Relaxed surfaces of Ta2CoB3 (P6/mmm)

Miller indices refer to the conventional cell with roughly a = 6.5 Å, c = 3.3 Å. A slab's termination, or an adsorbate's site, needn't be the most stable one. Unless it was free, the lattice is the bulk crystal's, which may come from another functional.

A (20-21) slab (30 B, 10 Co and 20 Ta atoms), relaxed in r2SCAN with the first 18 atoms held:
60
Lattice="6.5793 0 0 3.2897 8.6671 0 0 0 24.2806" pbc="T T F"
Co 3.29 2.442 10.351
B 5.024 6.742 10.39
B 8.135 6.742 10.39
B 5.024 5.561 11.744
B 8.135 5.561 11.744
Co 6.579 1.194 11.783
B 3.29 1.126 11.86
Ta 1.645 3.048 12.14
Ta 4.934 3.048 12.14
Ta 3.29 7.382 12.14
Ta 6.579 7.382 12.14
B 6.579 4.971 12.42
B 1.734 0.535 12.537
B 4.845 0.535 12.537
Co 3.29 4.903 12.498
Co 6.579 3.654 13.929
B 5.024 8.022 13.89
B 8.135 8.022 13.89
Co 3.29 4.924 7.375
B 1.564 0.718 7.605
B 5.015 0.718 7.605
B 6.579 4.915 7.669
Ta 3.29 2.401 7.929
B 6.579 0.075 8.048
Ta 6.579 2.422 7.987
Ta 5.026 6.697 7.988
Ta 8.132 6.697 7.988
Co 6.579 8.591 8.038
B 5.05 4.271 8.195
B 8.108 4.271 8.195
B 1.556 3.111 9.604
B 5.024 3.111 9.604
Co 3.29 7.373 9.583
B 6.579 7.347 9.698
Ta 3.29 4.899 9.937
Ta 1.657 0.569 10.022
Ta 4.922 0.569 10.022
Ta 6.579 4.916 10.04
B 6.579 2.497 10.281
B 3.29 3.6 14
Ta 3.29 1.181 14.24
Ta 6.579 1.198 14.344
Ta 4.947 5.528 14.259
Ta 8.212 5.528 14.259
B 6.579 7.417 14.582
B 1.734 2.986 14.676
B 4.845 2.986 14.676
Co 3.29 7.391 14.697
B 1.76 1.826 16.086
B 4.819 1.826 16.086
B 3.29 6.022 16.233
Co 6.579 6.173 16.243
Ta 3.29 3.675 16.294
Ta 5.026 8.067 16.293
Ta 8.132 8.067 16.293
Ta 6.579 3.696 16.352
B 3.29 1.182 16.612
B 4.854 5.378 16.675
B 8.305 5.378 16.675
Co 6.579 1.173 16.906

A (11-21) slab (30 B, 10 Co and 20 Ta atoms), relaxed in r2SCAN with the first 24 atoms held:
60
Lattice="7.3451 0 0 -1.4949 7.1914 0 0 0 25.3921" pbc="T T F"
Ta 1.43 1.758 10.926
B 3.629 3.039 10.863
B 2.236 4.172 10.863
Ta 4.355 5.354 10.926
B 6.576 0.478 10.989
B -0.871 6.536 10.989
B 5.183 0.188 12.085
Co 3.629 1.452 12.085
Ta 5.829 2.65 12.085
Co 0.683 3.849 12.085
B -0.871 5.113 12.085
Ta 1.409 6.246 12.085
Ta 2.882 3.543 13.244
B 5.081 4.823 13.181
B 3.688 5.956 13.181
Ta 5.807 7.138 13.244
B 2.076 1.129 13.307
B 0.683 2.262 13.307
Ta 4.355 0.839 14.403
B 6.635 1.973 14.403
Co 5.081 3.236 14.403
Ta -0.065 4.435 14.403
Co 2.135 5.634 14.403
B 0.581 6.897 14.403
Co 5.158 0.284 7.366
Co -0.771 5.108 7.366
B 3.654 1.57 7.549
B 0.794 3.897 7.549
Ta 5.763 2.738 7.604
Ta 1.507 6.2 7.604
B 2.174 1.254 8.403
B 0.785 2.384 8.403
B 4.998 4.745 8.647
B 3.629 5.859 8.647
Ta 2.895 3.559 8.668
Ta 5.774 7.097 8.713
Co 6.59 2.065 9.73
Co 0.68 6.872 9.73
Ta 4.41 0.808 9.801
B 5.025 3.339 9.8
Ta -0.106 4.482 9.801
B 2.246 5.599 9.8
B 6.622 0.558 15.509
Ta 1.416 1.741 15.452
Ta 4.365 5.366 15.487
B -0.802 6.597 15.509
B 3.522 2.902 15.572
B 2.124 4.039 15.572
B 3.517 1.487 16.744
Ta 5.837 2.667 16.743
B 0.74 3.746 16.744
Ta 1.423 6.258 16.743
Co 5.104 0.283 16.862
Co -0.761 5.055 16.862
Ta 0.047 0.058 17.648
B 2.064 1.192 17.674
B 0.747 2.264 17.674
Ta 2.869 3.527 17.652
B 4.868 4.638 17.766
B 3.55 5.709 17.766

A (10-11) slab (24 B, 8 Co and 16 Ta atoms), relaxed in r2SCAN with the first 20 atoms held:
48
Lattice="6.5793 0 0 3.2897 6.5673 0 0 0 25.7863" pbc="T T F"
B 1.555 1.657 10.73
B 5.024 1.657 10.73
Co 3.29 0.788 11.228
B 6.579 0.878 11.176
Ta 3.29 3.247 11.7
Ta 6.579 3.247 11.7
B 6.579 5.617 12.223
Co 3.29 5.707 12.172
B 5.024 4.838 12.67
B 8.135 4.838 12.67
Ta 1.645 0.776 13.116
Ta 4.934 0.776 13.116
B 5.024 3.28 13.563
B 8.135 3.28 13.563
B 6.579 2.501 14.009
Co 3.29 2.411 14.061
Ta 3.29 4.871 14.533
Ta 6.579 4.871 14.533
Co 6.579 0.764 15.005
B 3.29 0.674 15.057
Ta 4.975 4.117 7.662
Ta 8.184 4.117 7.662
B 1.558 0.023 8.013
B 5.022 0.023 8.013
B 3.29 5.87 7.994
Co 6.579 5.71 8.239
Ta 3.29 1.519 8.886
Ta 6.579 1.615 8.895
Co 3.29 4.089 9.268
B 6.579 3.988 9.385
B 5.016 3.183 9.819
B 8.143 3.183 9.819
Ta 4.977 5.684 10.349
Ta 8.182 5.684 10.349
B 5.022 6.456 15.46
B 8.137 6.456 15.46
Ta 1.634 2.506 15.944
Ta 4.946 2.506 15.944
B 4.998 4.915 16.427
B 8.16 4.915 16.427
B 6.579 4.132 16.787
Co 3.29 4.073 17.202
Ta 6.579 6.527 17.232
Ta 6.579 0.058 17.26
B 3.29 2.132 17.798
B 1.705 1.431 18.049
B 4.874 1.431 18.049
Co 6.579 2.514 18.055

A (30-31) slab (42 B, 14 Co and 28 Ta atoms), relaxed in r2SCAN with the first 30 atoms held:
84
Lattice="6.5793 0 0 3.2897 11.333 0 0 0 26.303" pbc="T T F"
B 1.734 0.918 11.51
B 4.845 0.918 11.51
Ta 3.29 2.781 11.554
Ta 6.579 2.781 11.554
B 1.734 4.644 11.599
B 4.845 4.644 11.599
B 3.29 0.467 12.286
Co 6.579 0.415 12.375
Co 6.579 7.97 12.375
Ta 4.934 9.859 12.375
Ta 8.224 9.859 12.375
B 3.29 7.918 12.465
B 1.734 3.741 13.152
B 4.845 3.741 13.152
Ta 3.29 5.604 13.196
Ta 6.579 5.604 13.196
B 4.845 7.466 13.241
B 8.314 7.466 13.241
B 3.29 3.289 13.928
Ta 1.645 1.348 14.017
Ta 4.934 1.348 14.017
Co 6.579 3.237 14.017
Co 6.579 10.793 14.017
B 3.29 10.741 14.107
B 4.845 6.564 14.793
B 8.314 6.564 14.793
Ta 3.29 8.426 14.838
Ta 6.579 8.426 14.838
B 4.845 10.289 14.883
B 8.314 10.289 14.883
Co 3.29 11.014 7.435
Co 3.29 3.399 7.475
Ta 1.854 1.259 7.685
Ta 4.725 1.259 7.685
B 6.579 10.77 7.677
B 5.017 6.702 8.347
B 8.142 6.702 8.347
B 5.048 10.282 8.27
B 8.11 10.282 8.27
Ta 6.579 8.446 8.439
Ta 3.29 8.453 8.38
Co 3.29 5.952 8.834
Co 6.579 2.326 8.867
B 6.579 6.127 8.878
B 3.29 2.299 9.218
Ta 1.646 4.191 9.198
Ta 4.933 4.191 9.198
B 5.02 9.432 9.885
B 8.139 9.432 9.885
Ta 3.29 11.271 9.866
B 1.717 1.81 9.964
B 4.862 1.81 9.964
Ta 6.579 11.269 9.993
Co 6.579 5.174 10.746
Co 3.29 8.928 10.731
B 6.579 8.956 10.662
B 3.29 5.119 10.779
Ta 4.894 7.03 10.756
Ta 8.265 7.03 10.756
Ta 1.681 4.198 15.598
Ta 4.899 4.198 15.598
B 3.29 6.094 15.584
Co 3.29 2.246 15.67
B 6.579 2.244 15.713
Co 6.579 6.113 15.714
B 1.547 1.773 16.489
B 5.033 1.773 16.489
B 4.816 9.365 16.468
B 8.342 9.365 16.468
Ta 3.29 11.24 16.462
Ta 6.579 11.221 16.603
Ta 4.824 7.064 17.15
Ta 8.334 7.064 17.15
B 3.29 8.841 17.142
B 6.579 5.041 17.422
Co 6.579 8.825 17.354
Co 3.29 5.188 17.453
Ta 6.579 2.82 17.942
Ta 3.29 2.711 17.984
B 1.586 4.498 17.991
B 4.994 4.498 17.991
B 1.512 0.963 18.066
B 5.067 0.963 18.066
B 6.579 0.673 18.598
